Relaxed structures from a DFT study of the gas-phase abstraction CoCl2 + SiH3 → CoCl + SiH3Cl

They can include metastable forms and fragments. Learned potentials proposed many of the starting structures.

The products' complex (2 Cl, 1 Co, 3 H and 1 Si atoms, triplet), relaxed in ωB97X-D3(BJ):
7
pbc="F F F"
Co -0.899 -0.024 0.929
Cl 2.578 -0.145 -0.419
Cl -2.419 -0.057 2.429
Si 0.582 0.027 -0.724
H 0.016 1.232 0.089
H 0.303 0.184 -2.159
H -0.16 -1.217 -0.145

The reactants' complex (2 Cl, 1 Co, 3 H and 1 Si atoms, triplet), relaxed in ωB97X-D3(BJ):
7
pbc="F F F"
Co -0.512 -1.43 0.219
Cl -0.188 -2.147 -1.721
Cl -0.807 -0.647 2.148
Si 0.265 0.76 -0.095
H 1.416 0.967 0.806
H 0.688 0.819 -1.511
H -0.863 1.679 0.154
